Relaxed structures from a DFT study of Ti on Mo's site beside an adatom of H in free-standing monolayer 2H-MoTe2

They can include metastable forms and reference structures, such as a clean host or a free molecule. Learned potentials proposed many of the starting structures, and made any amorphous part.

A slab (HMo35Te72Ti, charge -2, net moment 3 μB), relaxed in r2SCAN+rVV10:
109
Lattice="21.2375 0 0 -10.6187 18.3922 0 0 0 20" pbc="T T F"
Te 17.69 2.153 7.481
Te 10.71 14.243 7.482
Te 3.463 14.261 7.501
Te 3.513 2.028 7.621
Te 7.077 2.039 7.583
Te 10.628 2.037 7.592
Te 14.174 2.047 7.599
Te -0.004 2.105 7.563
Te -1.765 5.143 7.598
Te 1.777 5.147 7.559
Te 5.305 5.109 7.583
Te 8.846 5.107 7.587
Te 12.388 5.112 7.582
Te 15.924 5.137 7.592
Te -3.534 8.192 7.574
Te -0.001 8.191 7.576
Te 3.54 8.185 7.579
Te 7.078 8.186 7.592
Te 10.621 8.172 7.582
Te 14.169 8.18 7.583
Te -5.292 11.236 7.574
Te -1.768 11.241 7.578
Te 1.762 11.233 7.588
Te 12.41 11.222 7.593
Te 5.299 11.25 7.586
Te 8.86 11.251 7.599
Te -7.048 14.292 7.599
Te -3.526 14.296 7.576
Te -0.009 14.301 7.588
Te 7.064 14.332 7.648
Te -8.798 17.335 7.563
Te 5.326 17.343 7.648
Te -5.273 17.357 7.56
Te -1.76 17.365 7.579
Te 1.774 17.356 7.585
Te 8.826 17.357 7.722
Mo 14.122 0.005 9.384
Ti 0.171 0.099 9.366
Mo 17.587 0.304 9.384
Mo 5.315 3.069 9.374
Mo 8.85 3.059 9.375
Mo 12.397 3.078 9.379
Mo 15.96 3.092 9.383
Mo 19.4 3.099 9.379
Mo 1.753 3.158 9.375
Mo 3.537 6.15 9.374
Mo 7.074 6.134 9.375
Mo 10.619 6.131 9.377
Mo 14.147 6.147 9.378
Mo -3.543 6.176 9.378
Mo 0.027 6.166 9.375
Mo -5.294 9.205 9.377
Mo -1.77 9.206 9.376
Mo 1.765 9.195 9.376
Mo 5.295 9.208 9.378
Mo 8.864 9.196 9.38
Mo 12.397 9.178 9.379
Mo -7.042 12.236 9.379
Mo 7.065 12.227 9.385
Mo -3.531 12.256 9.376
Mo -0.009 12.256 9.377
Mo 3.515 12.279 9.381
Mo 10.658 12.275 9.384
Mo 9.057 15.078 9.385
Mo 5.093 15.201 9.386
Mo -5.265 15.332 9.376
Mo -1.773 15.323 9.376
Mo 1.773 15.297 9.381
Mo 12.384 15.251 9.38
Mo -7.007 18.331 9.375
Mo -3.524 18.38 9.375
Mo 0.003 18.373 9.378
Te 8.813 17.35 10.832
Te 3.516 2.03 11.129
Te 7.057 14.318 11.122
Te 5.309 17.345 11.122
Te 7.076 2.039 11.165
Te 10.625 2.037 11.162
Te 0 2.106 11.186
Te 14.169 2.052 11.165
Te -1.762 5.146 11.156
Te 1.778 5.148 11.19
Te 5.304 5.108 11.166
Te 8.844 5.106 11.164
Te 12.387 5.113 11.174
Te 15.923 5.142 11.167
Te -3.533 8.193 11.18
Te -0.001 8.19 11.175
Te 3.539 8.182 11.173
Te 7.077 8.182 11.162
Te 10.622 8.17 11.174
Te 14.17 8.181 11.173
Te -5.289 11.236 11.181
Te -1.768 11.24 11.174
Te 1.759 11.23 11.168
Te 5.294 11.243 11.176
Te 8.862 11.245 11.166
Te 12.415 11.218 11.168
Te -7.043 14.293 11.157
Te -3.526 14.296 11.176
Te -0.013 14.3 11.168
Te -8.795 17.339 11.186
Te -5.271 17.358 11.191
Te -1.763 17.365 11.173
Te 1.766 17.355 11.176
Te 17.693 2.164 11.282
Te 10.72 14.241 11.284
Te 3.456 14.257 11.265
H 8.627 17.243 12.519

A slab (HMo35Te72Ti, charge -2, net moment 1 μB), relaxed in r2SCAN+rVV10:
109
Lattice="21.2375 0 0 -10.6187 18.3922 0 0 0 20" pbc="T T F"
Te 3.529 2.036 8.208
Te 7.075 2.04 8.184
Te 10.621 2.043 8.177
Te 14.166 2.041 8.184
Te 17.712 2.037 8.205
Te 0.003 2.058 8.226
Te -1.768 5.12 8.181
Te 1.773 5.119 8.182
Te 5.306 5.104 8.187
Te 8.85 5.108 8.175
Te 12.392 5.109 8.175
Te 15.936 5.105 8.185
Te -3.537 8.178 8.172
Te 0.004 8.177 8.181
Te 3.543 8.178 8.174
Te 7.082 8.175 8.179
Te 10.621 8.176 8.179
Te 14.16 8.175 8.178
Te -5.304 11.237 8.176
Te -1.765 11.24 8.172
Te 1.773 11.24 8.173
Te 5.311 11.238 8.178
Te 8.854 11.248 8.192
Te 12.389 11.247 8.191
Te -7.069 14.297 8.186
Te -3.536 14.304 8.183
Te 0.004 14.303 8.173
Te 3.543 14.304 8.185
Te 7.076 14.297 8.187
Te 10.622 14.323 8.225
Te -8.829 17.355 8.225
Te -5.301 17.366 8.188
Te -1.764 17.368 8.172
Te 1.77 17.368 8.172
Te 5.307 17.367 8.188
Te 8.835 17.355 8.225
Mo 17.65 0 10.002
Mo -1.793 3.114 9.995
Mo 1.796 3.114 9.997
Mo 5.312 3.062 9.981
Mo 8.851 3.066 9.967
Mo 12.391 3.067 9.966
Mo 15.93 3.064 9.98
Mo -3.534 6.149 9.971
Mo 0.003 6.141 9.977
Mo 3.538 6.148 9.973
Mo 7.083 6.13 9.968
Mo 10.621 6.129 9.966
Mo 14.159 6.131 9.967
Mo -5.302 9.196 9.967
Mo -1.771 9.202 9.966
Mo 1.777 9.202 9.967
Mo 5.308 9.196 9.968
Mo 8.851 9.195 9.972
Mo 12.391 9.195 9.971
Mo -7.06 12.252 9.977
Mo -3.532 12.255 9.968
Mo 0.003 12.261 9.965
Mo 3.538 12.255 9.969
Mo 7.066 12.254 9.979
Mo 10.622 12.261 9.991
Mo -8.805 15.28 10.01
Mo -5.299 15.318 9.981
Mo -1.76 15.327 9.967
Mo 1.766 15.328 9.967
Mo 5.306 15.319 9.982
Mo 8.812 15.281 10.011
Mo -7.025 18.39 10.003
Mo -3.52 18.383 9.973
Mo 0.003 18.388 9.965
Mo 3.526 18.383 9.973
Ti 10.621 18.374 10.028
Te 7.088 2.041 11.761
Te 10.621 2.042 11.754
Te 14.154 2.043 11.761
Te 0 2.133 11.786
Te 3.548 2.053 11.782
Te 17.693 2.055 11.781
Te -1.775 5.145 11.78
Te 1.779 5.144 11.781
Te 5.312 5.114 11.76
Te 8.852 5.108 11.758
Te 12.391 5.109 11.757
Te 15.93 5.115 11.759
Te -3.537 8.184 11.763
Te 0.003 8.188 11.758
Te 3.542 8.184 11.764
Te 7.08 8.173 11.759
Te 10.622 8.171 11.759
Te 14.163 8.173 11.757
Te -5.294 11.229 11.764
Te -1.763 11.24 11.759
Te 1.769 11.241 11.76
Te 5.3 11.229 11.766
Te 8.846 11.233 11.768
Te 12.398 11.232 11.767
Te -7.039 14.267 11.792
Te -3.522 14.297 11.76
Te 0.003 14.301 11.758
Te 3.529 14.298 11.761
Te 7.046 14.269 11.794
Te 10.623 14.298 11.788
Te -8.711 17.298 11.822
Te 8.721 17.303 11.82
Te -5.262 17.36 11.782
Te -1.754 17.366 11.763
Te 1.761 17.367 11.763
Te 5.269 17.362 11.783
H 10.638 18.063 11.828

A slab (HMo35Te72Ti, net moment 1 μB), relaxed in r2SCAN+rVV10:
109
Lattice="21.2375 0 0 -10.6187 18.3922 0 0 0 20" pbc="T T F"
Te 3.545 2.05 8.2
Te 7.078 2.042 8.211
Te 10.614 2.046 8.207
Te 0.019 2.076 8.154
Te 14.143 2.051 8.207
Te 17.649 2.079 8.15
Te -1.776 5.085 8.216
Te 1.776 5.115 8.204
Te 5.309 5.116 8.205
Te 8.844 5.113 8.204
Te 12.378 5.117 8.202
Te 15.914 5.123 8.206
Te -3.536 8.17 8.204
Te -0.001 8.167 8.207
Te 3.538 8.179 8.201
Te 7.075 8.178 8.203
Te 10.614 8.182 8.211
Te 14.155 8.18 8.203
Te -5.303 11.235 8.211
Te -1.763 11.235 8.203
Te 1.771 11.238 8.205
Te 5.305 11.238 8.208
Te 8.845 11.245 8.203
Te 12.391 11.247 8.205
Te -7.046 14.289 8.171
Te -3.529 14.304 8.211
Te 0.007 14.304 8.206
Te 3.541 14.312 8.208
Te 7.051 14.286 8.174
Te 10.624 14.322 8.233
Te 8.829 17.336 8.19
Te -8.822 17.366 8.225
Te -5.29 17.367 8.201
Te -1.756 17.369 8.199
Te 1.773 17.373 8.2
Te 5.322 17.388 8.218
Mo 3.597 0.024 9.999
Mo 10.626 -0.002 10
Mo 14.151 0.008 10
Ti -0.014 0.066 10
Mo 17.707 0.068 10
H 19.352 1.09 9.998
Mo 19.43 3.019 10
Mo 1.786 3.081 9.999
Mo 5.306 3.075 10
Mo 8.848 3.071 10
Mo 12.38 3.077 10
Mo 15.92 3.075 10
Mo -0.001 6.121 10
Mo 3.542 6.145 10
Mo 7.079 6.137 10
Mo 10.613 6.134 10
Mo 14.143 6.138 10
Mo 17.688 6.129 10
Mo -1.769 9.193 10
Mo 1.77 9.195 10
Mo 5.306 9.195 10
Mo 8.838 9.205 10
Mo 12.392 9.204 10
Mo 15.93 9.186 10
Mo -7.074 12.273 10
Mo -3.527 12.255 10
Mo 0.004 12.258 10
Mo 3.537 12.265 10
Mo 7.075 12.271 10
Mo 10.616 12.254 10
Mo -8.762 15.277 10
Mo -5.314 15.316 10
Mo -1.756 15.332 10
Mo 1.774 15.335 10
Mo 5.325 15.323 10
Mo 8.767 15.285 10
Mo -3.518 18.379 10
Te 3.545 2.05 11.799
Te 7.078 2.042 11.788
Te 10.614 2.046 11.793
Te 0.02 2.076 11.845
Te 14.143 2.051 11.794
Te 17.649 2.079 11.85
Te -1.776 5.085 11.784
Te 1.776 5.114 11.795
Te 5.309 5.116 11.795
Te 8.844 5.113 11.796
Te 12.378 5.116 11.798
Te 15.914 5.123 11.794
Te -3.536 8.17 11.797
Te -0.001 8.167 11.793
Te 3.538 8.179 11.799
Te 7.075 8.178 11.797
Te 10.614 8.182 11.79
Te 14.155 8.18 11.797
Te -5.303 11.235 11.789
Te -1.763 11.235 11.798
Te 1.771 11.238 11.796
Te 5.305 11.238 11.792
Te 8.845 11.245 11.797
Te 12.391 11.247 11.795
Te -7.046 14.289 11.829
Te -3.529 14.304 11.789
Te 0.007 14.304 11.794
Te 3.541 14.312 11.792
Te 7.051 14.286 11.826
Te 10.624 14.322 11.767
Te 8.829 17.336 11.81
Te -8.822 17.366 11.774
Te -5.29 17.367 11.798
Te -1.757 17.369 11.801
Te 1.773 17.373 11.8
Te 5.322 17.388 11.782

A slab (HMo35Te72Ti, net moment 1 μB), relaxed in HSE06:
109
Lattice="21.0747 0 0 -10.5374 18.2512 0 0 0 20" pbc="T T F"
Te 3.517 2.035 8.208
Te 7.024 2.025 8.218
Te 10.532 2.03 8.213
Te 14.035 2.033 8.214
Te 0.015 2.065 8.165
Te 17.515 2.063 8.162
Te -1.764 5.052 8.218
Te 1.761 5.075 8.211
Te 5.267 5.075 8.213
Te 8.776 5.072 8.211
Te 12.283 5.076 8.209
Te 15.792 5.083 8.214
Te -3.51 8.107 8.211
Te -0.002 8.104 8.215
Te 3.51 8.114 8.207
Te 7.021 8.113 8.209
Te 10.533 8.118 8.218
Te 14.046 8.115 8.209
Te -5.262 11.146 8.218
Te -1.75 11.148 8.208
Te 5.264 11.149 8.214
Te 1.756 11.15 8.21
Te 8.776 11.157 8.21
Te 12.298 11.158 8.211
Te -6.987 14.173 8.172
Te -3.501 14.193 8.218
Te 0.006 14.192 8.212
Te 3.513 14.201 8.215
Te 6.991 14.173 8.173
Te 10.543 14.209 8.245
Te -8.748 17.228 8.234
Te -5.248 17.232 8.21
Te -1.743 17.234 8.205
Te 1.758 17.239 8.206
Te 8.756 17.204 8.205
Te 5.276 17.251 8.219
Mo 3.573 0.027 10
Mo 14.043 0.003 9.999
Ti -0.004 0.068 10
Mo 17.554 0.063 9.999
H 19.191 1.089 10
Mo 5.264 3.049 10
Mo 8.78 3.046 9.999
Mo 19.277 3.012 10
Mo 1.777 3.06 10
Mo 12.285 3.051 10
Mo 15.797 3.051 10
Mo -0.005 6.072 10
Mo 3.513 6.098 10
Mo 7.025 6.089 9.999
Mo 10.531 6.085 10
Mo 14.035 6.091 10
Mo 17.554 6.082 10
Mo -1.757 9.123 10
Mo 1.757 9.123 9.999
Mo 5.265 9.122 9.999
Mo 8.769 9.134 9.999
Mo 12.299 9.133 10
Mo 15.806 9.113 10
Mo -7.018 12.177 10
Mo -3.499 12.159 9.999
Mo 0.003 12.162 9.999
Mo 3.509 12.169 9.998
Mo 7.018 12.177 9.998
Mo 10.535 12.153 9.999
Mo -8.68 15.15 10
Mo -5.273 15.193 9.999
Mo -1.742 15.214 9.999
Mo 1.759 15.217 9.998
Mo 5.285 15.205 9.998
Mo 8.686 15.157 9.999
Mo -3.489 18.236 9.999
Mo 0.007 18.249 9.999
Te 3.517 2.034 11.792
Te 7.024 2.025 11.78
Te 10.532 2.029 11.785
Te 14.035 2.032 11.785
Te 0.015 2.065 11.836
Te 17.515 2.062 11.838
Te -1.764 5.052 11.782
Te 1.761 5.076 11.789
Te 5.268 5.075 11.786
Te 8.776 5.072 11.788
Te 12.283 5.075 11.79
Te 15.792 5.083 11.787
Te -3.51 8.108 11.79
Te -0.002 8.104 11.784
Te 3.51 8.115 11.791
Te 7.02 8.113 11.789
Te 10.532 8.118 11.781
Te 14.046 8.115 11.791
Te -5.261 11.146 11.781
Te -1.749 11.148 11.79
Te 5.263 11.15 11.783
Te 1.757 11.151 11.787
Te 8.775 11.157 11.788
Te 12.297 11.158 11.788
Te -6.986 14.173 11.827
Te -3.501 14.193 11.781
Te 0.007 14.192 11.785
Te 3.513 14.201 11.782
Te 6.991 14.173 11.824
Te 10.542 14.209 11.753
Te -8.748 17.228 11.766
Te -5.248 17.231 11.79
Te -1.742 17.234 11.793
Te 1.758 17.238 11.791
Te 8.756 17.203 11.794
Te 5.276 17.25 11.779

A slab (HMo35Te72Ti, net moment 1 μB), relaxed in HSE06:
109
Lattice="21.0747 0 0 -10.5374 18.2512 0 0 0 20" pbc="T T F"
Te -6.994 14.17 8.136
Te 6.996 14.17 8.136
Te 0 2.042 8.206
Te 3.508 2.024 8.201
Te 7.021 2.02 8.184
Te 10.538 2.02 8.169
Te 14.056 2.019 8.185
Te 17.57 2.024 8.208
Te -1.76 5.056 8.195
Te 1.761 5.053 8.198
Te 5.27 5.062 8.178
Te 8.783 5.061 8.165
Te 12.294 5.061 8.167
Te 15.807 5.062 8.179
Te -3.51 8.103 8.168
Te 0.001 8.093 8.18
Te 3.512 8.102 8.166
Te 7.026 8.1 8.162
Te 10.538 8.106 8.168
Te 14.051 8.1 8.163
Te -5.264 11.141 8.168
Te -1.752 11.14 8.162
Te 1.754 11.14 8.162
Te 5.266 11.141 8.168
Te 8.779 11.148 8.166
Te 12.298 11.148 8.166
Te -3.508 14.188 8.174
Te 0.001 14.184 8.164
Te 3.51 14.188 8.175
Te 10.539 14.204 8.214
Te -8.758 17.223 8.234
Te -5.258 17.229 8.181
Te -1.749 17.228 8.161
Te 1.751 17.228 8.162
Te 5.258 17.229 8.179
Te 8.757 17.222 8.235
Mo 3.578 0.016 9.992
Mo 17.493 0.01 9.995
Ti -0.003 0.054 10.028
Mo 5.268 3.044 9.976
Mo 8.787 3.037 9.957
Mo 12.29 3.036 9.958
Mo 15.808 3.044 9.978
Mo 1.78 3.051 10.01
Mo 19.301 3.059 10.012
Mo -0.001 6.077 9.978
Mo 3.525 6.093 9.967
Mo 7.033 6.078 9.956
Mo 10.538 6.075 9.953
Mo 14.045 6.079 9.957
Mo 17.552 6.093 9.969
Mo -1.758 9.121 9.958
Mo 1.76 9.12 9.957
Mo 5.271 9.112 9.952
Mo 8.774 9.121 9.951
Mo 12.303 9.121 9.951
Mo 15.805 9.113 9.953
Mo 10.539 12.141 9.959
Mo -7.017 12.167 9.955
Mo -3.502 12.153 9.952
Mo 0.001 12.155 9.952
Mo 3.505 12.152 9.952
Mo 7.019 12.167 9.955
Mo -8.681 15.135 9.976
Mo 8.683 15.131 9.976
Mo -5.276 15.186 9.963
Mo -1.747 15.205 9.954
Mo 1.748 15.205 9.954
Mo 5.278 15.188 9.964
Mo -3.49 18.228 9.963
Mo 0 18.239 9.955
Mo 3.492 18.228 9.964
Te 7.039 2.017 11.745
Te 10.538 2.019 11.743
Te 14.038 2.017 11.746
Te 8.787 5.064 11.744
Te 12.289 5.064 11.744
Te 0.001 8.116 11.749
Te 3.519 8.119 11.75
Te 7.028 8.105 11.742
Te 10.538 8.107 11.734
Te 14.049 8.105 11.743
Te -5.261 11.139 11.737
Te -1.752 11.146 11.745
Te 1.753 11.146 11.744
Te 5.263 11.138 11.736
Te 8.776 11.141 11.742
Te 12.301 11.141 11.743
Te -3.499 14.181 11.738
Te 0 14.182 11.741
Te 3.501 14.181 11.737
Te 10.54 14.184 11.726
H -0.051 0.341 11.847
Te 3.542 2.029 11.787
Te 17.537 2.029 11.786
Te -1.781 5.109 11.776
Te 1.783 5.106 11.772
Te 5.284 5.076 11.754
Te 15.793 5.077 11.756
Te -3.517 8.12 11.75
Te -6.979 14.148 11.792
Te 6.98 14.146 11.793
Te -8.683 17.17 11.764
Te -5.227 17.216 11.764
Te -1.741 17.223 11.752
Te 1.741 17.223 11.752
Te 5.225 17.214 11.768
Te 8.676 17.164 11.768
Te 0.002 2.22 11.864

A slab (HMo35Te72Ti, charge -1), relaxed in HSE06:
109
Lattice="21.0747 0 0 -10.5374 18.2512 0 0 0 20" pbc="T T F"
Te 0.004 2.047 8.23
Te 3.506 2.025 8.209
Te 7.025 2.027 8.185
Te 10.541 2.028 8.177
Te 14.057 2.026 8.185
Te 17.576 2.024 8.209
Te -1.754 5.082 8.184
Te 1.762 5.082 8.184
Te 5.268 5.069 8.188
Te 8.784 5.071 8.178
Te 12.298 5.071 8.178
Te 15.815 5.069 8.188
Te -3.508 8.118 8.175
Te 0.003 8.115 8.183
Te 3.515 8.118 8.175
Te 7.028 8.115 8.18
Te 10.541 8.116 8.182
Te 14.054 8.115 8.18
Te -5.261 11.153 8.179
Te -1.752 11.156 8.175
Te 1.758 11.156 8.175
Te 5.268 11.153 8.179
Te 8.786 11.162 8.194
Te 12.296 11.162 8.194
Te -7.015 14.189 8.19
Te -3.511 14.197 8.187
Te 0.003 14.195 8.175
Te 3.516 14.197 8.186
Te 7.021 14.188 8.19
Te 10.541 14.214 8.232
Te -8.758 17.222 8.229
Te -5.261 17.237 8.192
Te -1.75 17.235 8.174
Te 1.756 17.235 8.173
Te 5.267 17.236 8.191
Te 8.765 17.222 8.228
Mo 3.568 0.005 10.002
Mo 17.513 0.004 10
Mo 5.276 3.043 9.978
Mo 8.787 3.044 9.964
Mo 12.296 3.043 9.964
Mo 15.805 3.043 9.977
Mo -1.782 3.093 9.993
Mo 1.79 3.093 9.993
Mo -3.507 6.106 9.97
Mo 0.004 6.095 9.974
Mo 3.514 6.106 9.97
Mo 7.031 6.088 9.965
Mo 10.541 6.084 9.964
Mo 14.052 6.088 9.965
Mo -5.26 9.127 9.965
Mo -1.755 9.135 9.964
Mo 1.762 9.135 9.964
Mo 5.267 9.127 9.965
Mo 8.782 9.125 9.969
Mo 12.3 9.125 9.969
Mo -7.003 12.158 9.977
Mo -3.503 12.164 9.966
Mo 0.003 12.169 9.962
Mo 3.509 12.164 9.966
Mo 7.01 12.158 9.976
Mo 10.541 12.164 9.989
Mo -8.735 15.162 10.01
Mo -5.259 15.203 9.98
Mo -1.746 15.21 9.965
Mo 1.753 15.21 9.964
Mo 5.264 15.202 9.979
Mo 8.742 15.162 10.01
Mo -3.489 18.245 9.971
Mo 0.003 18.247 9.962
Mo 3.495 18.245 9.97
Ti 10.54 18.233 10.025
Te 10.541 2.027 11.747
Te 8.786 5.071 11.75
Te 12.297 5.071 11.749
Te 3.526 2.044 11.775
Te 7.038 2.029 11.754
Te 14.044 2.028 11.754
Te 17.556 2.042 11.774
Te 0.003 2.118 11.776
Te -1.761 5.106 11.773
Te 1.768 5.107 11.773
Te 5.273 5.08 11.752
Te 15.809 5.079 11.752
Te -3.507 8.124 11.757
Te 0.003 8.125 11.752
Te 3.514 8.124 11.757
Te 7.025 8.112 11.752
Te 10.541 8.11 11.751
Te 14.057 8.112 11.752
Te -5.251 11.145 11.758
Te 5.257 11.145 11.758
Te 8.777 11.146 11.761
Te 12.305 11.146 11.761
Te -1.748 11.156 11.753
Te 1.755 11.156 11.753
Te -6.984 14.158 11.788
Te -3.495 14.19 11.754
Te 0.003 14.193 11.751
Te 3.501 14.19 11.754
Te 6.99 14.159 11.787
Te 10.54 14.187 11.78
Te -8.639 17.167 11.817
Te -5.22 17.232 11.775
Te -1.74 17.234 11.756
Te 1.747 17.234 11.755
Te 5.226 17.231 11.774
Te 8.648 17.168 11.815
H 10.549 17.901 11.827

A slab (HMo35Te72Ti, charge -1), relaxed in HSE06:
109
Lattice="21.0747 0 0 -10.5374 18.2512 0 0 0 20" pbc="T T F"
Te -0.001 2.047 8.229
Te 3.501 2.025 8.208
Te 7.02 2.027 8.184
Te 10.536 2.028 8.176
Te 14.053 2.026 8.185
Te 17.571 2.024 8.209
Te -1.759 5.082 8.183
Te 1.757 5.082 8.183
Te 5.263 5.07 8.187
Te 8.779 5.072 8.176
Te 12.294 5.071 8.177
Te 15.81 5.069 8.187
Te -3.513 8.118 8.174
Te -0.001 8.115 8.182
Te 3.51 8.119 8.174
Te 7.023 8.115 8.179
Te 10.536 8.117 8.181
Te 14.049 8.115 8.179
Te -5.266 11.154 8.179
Te -1.756 11.157 8.174
Te 1.754 11.157 8.174
Te 5.264 11.154 8.179
Te 8.781 11.163 8.194
Te 12.291 11.163 8.194
Te -7.02 14.189 8.19
Te -3.515 14.197 8.185
Te -0.001 14.196 8.174
Te 3.512 14.197 8.186
Te 7.017 14.189 8.19
Te 10.536 14.214 8.232
Te -8.763 17.222 8.228
Te -5.265 17.237 8.191
Te -1.755 17.235 8.173
Te 1.752 17.235 8.173
Te 5.263 17.236 8.191
Te 8.76 17.222 8.229
Mo 3.564 0.004 10
Mo 17.509 0.004 10.001
Mo 5.272 3.043 9.976
Mo 8.782 3.044 9.962
Mo 12.291 3.043 9.963
Mo 15.801 3.043 9.977
Mo -1.787 3.093 9.992
Mo 1.785 3.094 9.992
Mo -3.512 6.106 9.969
Mo -0.001 6.096 9.973
Mo 3.509 6.106 9.969
Mo 7.026 6.088 9.964
Mo 10.536 6.084 9.962
Mo 14.047 6.088 9.964
Mo -5.265 9.128 9.964
Mo -1.76 9.135 9.963
Mo 1.757 9.135 9.963
Mo 5.262 9.128 9.965
Mo 8.777 9.125 9.968
Mo 12.295 9.125 9.968
Mo -7.008 12.158 9.976
Mo -3.507 12.164 9.965
Mo -0.001 12.169 9.961
Mo 3.504 12.164 9.966
Mo 7.005 12.158 9.977
Mo 10.536 12.164 9.989
Mo -8.74 15.163 10.011
Mo -5.263 15.203 9.979
Mo -1.751 15.21 9.964
Mo 1.748 15.21 9.964
Mo 5.26 15.203 9.98
Mo 8.737 15.163 10.011
Mo -3.494 18.245 9.969
Mo -0.001 18.247 9.961
Mo 3.491 18.245 9.97
Ti 10.536 18.234 10.024
Te 10.536 2.028 11.746
Te 8.781 5.071 11.748
Te 12.292 5.071 11.748
Te 3.521 2.044 11.773
Te 7.033 2.029 11.753
Te 14.039 2.029 11.753
Te 17.552 2.043 11.774
Te -0.001 2.119 11.776
Te -1.766 5.107 11.772
Te 1.764 5.107 11.772
Te 5.269 5.08 11.751
Te 15.804 5.079 11.751
Te -3.512 8.124 11.756
Te -0.001 8.126 11.751
Te 3.509 8.124 11.756
Te 7.02 8.112 11.751
Te 10.536 8.11 11.751
Te 14.052 8.112 11.751
Te -5.255 11.145 11.758
Te 5.253 11.145 11.758
Te 8.772 11.146 11.761
Te 12.3 11.146 11.761
Te -1.753 11.157 11.752
Te 1.75 11.156 11.752
Te -6.989 14.159 11.787
Te -3.5 14.19 11.754
Te -0.002 14.193 11.751
Te 3.497 14.19 11.754
Te 6.986 14.158 11.788
Te 10.536 14.186 11.781
Te -8.645 17.169 11.816
Te -5.224 17.232 11.774
Te -1.745 17.234 11.755
Te 1.742 17.234 11.755
Te 5.222 17.232 11.775
Te 8.642 17.168 11.817
H 10.532 17.899 11.827

A slab (HMo35Te72Ti, charge +1), relaxed in r2SCAN+rVV10:
109
Lattice="21.2375 0 0 -10.6187 18.3922 0 0 0 20" pbc="T T F"
Te 3.534 2.038 8.223
Te 7.079 2.044 8.184
Te 10.618 2.046 8.166
Te 14.159 2.043 8.176
Te 17.705 2.04 8.201
Te 0.007 2.069 8.221
Te -1.77 5.119 8.171
Te 1.778 5.118 8.18
Te 5.311 5.105 8.184
Te 8.849 5.108 8.171
Te 12.389 5.108 8.171
Te 15.929 5.107 8.177
Te -3.541 8.174 8.172
Te 0.002 8.17 8.183
Te 3.544 8.176 8.169
Te 7.082 8.17 8.165
Te 10.62 8.173 8.17
Te 14.158 8.172 8.161
Te -5.308 11.237 8.172
Te -1.768 11.239 8.163
Te 1.769 11.238 8.164
Te 5.309 11.235 8.168
Te 8.85 11.239 8.174
Te 12.39 11.239 8.176
Te -7.069 14.299 8.171
Te -3.54 14.307 8.183
Te 0 14.302 8.165
Te 3.541 14.304 8.177
Te 7.067 14.292 8.161
Te 10.622 14.312 8.197
Te -8.823 17.362 8.22
Te -5.295 17.371 8.18
Te -1.765 17.371 8.17
Te 1.766 17.371 8.169
Te 5.291 17.365 8.161
Te 8.833 17.362 8.233
Ti 0.038 0.021 10.039
Mo 10.62 0.005 9.966
Mo -1.793 3.124 10.003
Mo 1.792 3.123 10.015
Mo 5.319 3.069 9.991
Mo 8.857 3.066 9.97
Mo 12.385 3.062 9.966
Mo 15.923 3.067 9.979
Mo -3.537 6.134 9.974
Mo 0 6.123 9.982
Mo 3.543 6.146 9.977
Mo 7.084 6.135 9.969
Mo 10.619 6.13 9.965
Mo 14.159 6.138 9.966
Mo -1.773 9.204 9.966
Mo 1.778 9.202 9.967
Mo 5.315 9.193 9.965
Mo 8.845 9.194 9.965
Mo 12.396 9.192 9.965
Mo 15.921 9.191 9.965
Mo -7.074 12.26 9.973
Mo -3.533 12.253 9.967
Mo 0 12.259 9.963
Mo 3.537 12.254 9.964
Mo 7.073 12.261 9.968
Mo 10.62 12.256 9.977
Mo -8.811 15.275 10.001
Mo -5.313 15.329 9.982
Mo -1.759 15.329 9.967
Mo 1.763 15.326 9.964
Mo 5.316 15.331 9.973
Mo 8.808 15.265 9.99
Mo -7.016 18.379 10.015
Mo -3.523 18.386 9.978
Mo 3.536 18.385 9.97
Mo 7.002 18.383 9.993
H 0.314 0.205 11.836
Te 7.098 2.044 11.773
Te 10.622 2.044 11.767
Te 14.147 2.042 11.766
Te 17.68 2.046 11.783
Te 3.558 2.053 11.796
Te -0.002 2.21 11.839
Te 5.32 5.123 11.773
Te 8.854 5.111 11.764
Te 12.387 5.11 11.76
Te 15.92 5.117 11.767
Te -1.785 5.157 11.801
Te 1.79 5.163 11.802
Te -3.544 8.184 11.763
Te 0.002 8.187 11.761
Te 3.547 8.191 11.769
Te 7.082 8.175 11.766
Te 10.62 8.172 11.759
Te 14.157 8.173 11.768
Te -5.302 11.23 11.763
Te -1.765 11.241 11.767
Te 1.768 11.242 11.764
Te 5.305 11.233 11.762
Te 8.843 11.23 11.764
Te 12.392 11.228 11.766
Te -7.045 14.267 11.799
Te -3.526 14.297 11.762
Te 0.003 14.299 11.764
Te 3.532 14.299 11.757
Te 7.048 14.274 11.792
Te 10.613 14.287 11.782
Te -8.713 17.288 11.834
Te 8.767 17.322 11.779
Te -5.252 17.359 11.802
Te -1.751 17.366 11.77
Te 1.762 17.367 11.763
Te 5.265 17.356 11.795
